Relaxed crystal structures

Ta6N2H (P-31m), relaxed in r2SCAN:
{"group": "P-31m", "cell": {"a": 5.253, "c": 4.998}, "sites": [["Ta", "6k", 0.3372, 0, 0.2482], ["H", "1a", 0, 0, 0], ["N", "2d", "1/3", "2/3", 0.5]]}

V6O2N (P-31m), relaxed in r2SCAN:
{"group": "P-31m", "cell": {"a": 4.852, "c": 4.632}, "sites": [["V", "6k", 0.3217, 0, 0.2467], ["N", "1a", 0, 0, 0], ["O", "2d", "1/3", "2/3", 0.5]]}

Ti6N2H (P-31m), relaxed in r2SCAN:
{"group": "P-31m", "cell": {"a": 5.173, "c": 4.759}, "sites": [["Ti", "6k", 0.3455, 0, 0.2465], ["H", "1a", 0, 0, 0], ["N", "2d", "1/3", "2/3", 0.5]]}
